Relaxed structures from a DFT study of Sn on Si's site next to interstitial Cu in Si (Fd-3m)

They can include metastable forms, forms that only their symmetry keeps from distorting, and reference structures, such as a clean host or a free molecule. Many lattices were held, and may come from another functional. Learned potentials proposed many of the starting structures, and made any amorphous part.

A supercell with the defect (1 Cu, 215 Si and 1 Sn atoms, charge +1), relaxed in r2SCAN:
217
Lattice="16.3327 0 0 0 0 16.3327 0 -16.3327 0" pbc="T T T"
Si 6.13 -15.651 0.691
Si 11.567 -15.652 0.685
Si 0.683 -15.649 0.684
Si 3.405 -12.927 0.684
Si 8.847 -12.928 0.683
Si 14.292 -12.927 0.683
Si 0.683 -10.2 0.688
Si 6.125 -10.207 0.682
Si 11.568 -10.206 0.683
Si 3.404 -7.486 0.681
Si 8.845 -7.487 0.682
Si 14.289 -7.493 0.688
Si 0.682 -4.766 0.683
Si 6.123 -4.766 0.682
Si 11.566 -4.768 0.684
Si 3.405 -2.042 0.684
Si 8.838 -2.046 0.689
Si 14.29 -2.043 0.685
Si 4.765 -14.287 2.042
Si 10.207 -14.288 2.042
Si 15.654 -14.288 2.041
Si 2.045 -11.566 2.042
Si 7.485 -11.567 2.042
Si 12.929 -11.567 2.041
Si 4.765 -8.846 2.041
Si 10.207 -8.847 2.041
Si 15.653 -8.846 2.041
Si 2.044 -6.126 2.041
Si 7.485 -6.126 2.041
Si 12.929 -6.126 2.042
Si 4.764 -3.405 2.04
Si 10.207 -3.405 2.042
Si 15.653 -3.405 2.041
Si 2.043 -0.68 2.041
Si 7.486 -0.68 2.042
Si 12.93 -0.68 2.041
Si 3.406 -15.652 3.399
Si 14.29 -15.651 3.399
Si 8.839 -15.649 3.396
Si 0.682 -12.927 3.4
Si 6.123 -12.928 3.403
Si 11.566 -12.927 3.401
Si 3.404 -10.208 3.403
Si 8.846 -10.207 3.402
Si 14.289 -10.2 3.395
Si 0.683 -7.494 3.395
Si 6.125 -7.487 3.402
Si 11.568 -7.488 3.401
Si 3.405 -4.767 3.4
Si 8.847 -4.767 3.401
Si 14.292 -4.767 3.4
Si 0.683 -2.045 3.4
Si 6.13 -2.044 3.393
Si 11.567 -2.043 3.399
Si 15.657 -11.551 4.746
Si 15.652 -6.141 4.747
Si 4.78 -0.679 4.747
Si 10.194 -0.682 4.745
Si 2.048 -14.287 4.758
Si 7.484 -14.289 4.761
Si 12.93 -14.288 4.756
Si 4.765 -11.568 4.763
Si 10.208 -11.567 4.761
Si 2.045 -8.847 4.761
Si 7.485 -8.847 4.762
Si 12.929 -8.846 4.762
Si 4.764 -6.127 4.761
Si 10.205 -6.13 4.758
Si 2.046 -3.405 4.757
Si 7.482 -3.408 4.756
Si 12.93 -3.402 4.758
Si 15.653 -0.68 4.755
Si 0.691 -15.661 6.111
Si 6.125 -15.65 6.122
Si 11.536 -15.642 6.097
Si 3.404 -12.93 6.124
Si 8.839 -12.923 6.118
Si 14.288 -12.901 6.096
Si 0.682 -10.205 6.122
Si 6.123 -10.208 6.123
Si 11.566 -10.206 6.122
Si 3.405 -7.489 6.122
Si 8.847 -7.489 6.123
Si 14.292 -7.489 6.122
Si 0.686 -4.793 6.096
Si 6.126 -4.768 6.121
Si 11.576 -4.775 6.114
Si 3.43 -2.046 6.098
Si 8.834 -2.036 6.111
Si 14.299 -2.047 6.118
Si 15.689 -14.232 7.427
Si 10.17 -3.44 7.449
Si 15.656 -3.443 7.445
Si 2.083 -0.682 7.45
Si 12.896 -0.676 7.436
Si 4.765 -14.29 7.485
Si 10.198 -14.283 7.477
Si 2.048 -11.563 7.482
Si 7.484 -11.566 7.483
Si 12.93 -11.562 7.483
Si 4.765 -8.848 7.482
Si 10.207 -8.847 7.483
Si 15.654 -8.847 7.483
Si 2.046 -6.131 7.482
Si 7.482 -6.132 7.48
Si 12.93 -6.13 7.486
Si 4.77 -3.407 7.481
Si 7.482 -0.681 7.484
Si 14.218 -15.52 8.715
Si 0.795 -2.162 8.725
Si 3.409 -15.654 8.849
Si 8.84 -15.642 8.837
Si 6.125 -12.927 8.845
Si 11.537 -12.902 8.836
Si 3.406 -10.205 8.847
Si 8.839 -10.201 8.844
Si 14.29 -10.204 8.845
Si 0.683 -7.489 8.844
Si 6.13 -7.496 8.845
Si 11.567 -7.49 8.847
Si 3.43 -4.791 8.843
Si 14.299 -4.771 8.842
Si 11.523 -2.079 8.811
Si 6.124 -2.044 8.845
Si 0.691 -12.916 8.855
Si 8.833 -4.778 8.853
Si 2.083 -14.255 10.21
Si 7.482 -14.289 10.208
Si 12.897 -14.24 10.204
Si 4.78 -11.553 10.207
Si 10.194 -11.55 10.209
Si 15.653 -11.56 10.207
Si 2.043 -8.846 10.208
Si 7.486 -8.847 10.208
Si 12.93 -8.847 10.208
Si 4.779 -6.141 10.209
Si 10.193 -6.144 10.207
Si 15.653 -6.133 10.208
Si 12.894 -3.454 10.212
Si 2.083 -3.438 10.204
Si 7.481 -3.405 10.208
Si 4.77 -0.68 10.208
Si 10.181 -0.681 10.209
Cu 12.946 -0.681 10.202
Sn 15.717 -0.68 10.208
Si 6.124 -15.651 11.571
Si 11.525 -15.617 11.606
Si 3.43 -12.903 11.574
Si 8.834 -12.917 11.564
Si 14.3 -12.923 11.574
Si 0.683 -10.205 11.573
Si 6.13 -10.199 11.572
Si 11.567 -10.204 11.57
Si 3.405 -7.489 11.57
Si 8.838 -7.494 11.574
Si 14.29 -7.49 11.571
Si 0.689 -4.776 11.56
Si 6.124 -4.768 11.572
Si 11.535 -4.793 11.581
Si 8.839 -2.053 11.581
Si 3.408 -2.039 11.567
Si 0.795 -15.53 11.69
Si 14.212 -2.173 11.701
Si 4.77 -14.287 12.934
Si 2.046 -11.562 12.933
Si 7.482 -11.561 12.935
Si 12.93 -11.564 12.93
Si 4.764 -8.846 12.933
Si 10.207 -8.847 12.933
Si 15.653 -8.846 12.932
Si 2.046 -6.129 12.932
Si 7.483 -6.128 12.932
Si 12.929 -6.132 12.933
Si 4.764 -3.403 12.931
Si 10.197 -3.411 12.939
Si 7.481 -0.68 12.932
Si 10.17 -14.255 12.967
Si 15.656 -14.25 12.971
Si 15.684 -3.459 12.986
Si 2.083 -0.677 12.965
Si 12.895 -0.684 12.982
Si 8.833 -15.659 14.305
Si 3.43 -15.648 14.319
Si 14.299 -15.647 14.299
Si 0.686 -12.901 14.32
Si 6.126 -12.926 14.296
Si 11.575 -12.92 14.302
Si 3.405 -10.205 14.295
Si 8.847 -10.206 14.294
Si 14.292 -10.205 14.294
Si 0.682 -7.489 14.294
Si 6.123 -7.487 14.294
Si 11.566 -7.489 14.295
Si 3.403 -4.765 14.292
Si 8.838 -4.772 14.299
Si 14.287 -4.792 14.32
Si 11.535 -2.054 14.321
Si 0.689 -2.033 14.303
Si 6.124 -2.045 14.295
Si 2.046 -14.288 15.658
Si 7.482 -14.285 15.66
Si 12.93 -14.291 15.657
Si 4.764 -11.567 15.654
Si 10.206 -11.563 15.658
Si 15.652 -11.552 15.668
Si 2.044 -8.846 15.654
Si 7.485 -8.846 15.653
Si 12.929 -8.847 15.654
Si 4.764 -6.125 15.653
Si 10.207 -6.127 15.655
Si 15.656 -6.141 15.669
Si 2.046 -3.405 15.657
Si 7.483 -3.405 15.655
Si 12.929 -3.405 15.66
Si 4.779 -0.681 15.668
Si 10.193 -0.68 15.672
Si 15.653 -0.681 15.661
